Relaxed crystal structures

Ta4NbC4 (I4/m), relaxed in PBEsol:
{"group": "I4/m", "cell": {"a": 6.955, "c": 4.449}, "sites": [["Ta", "8h", 0.1929, 0.3923, 0], ["Nb", "2a", 0, 0, 0], ["C", "8h", 0.0987, 0.6984, 0]]}
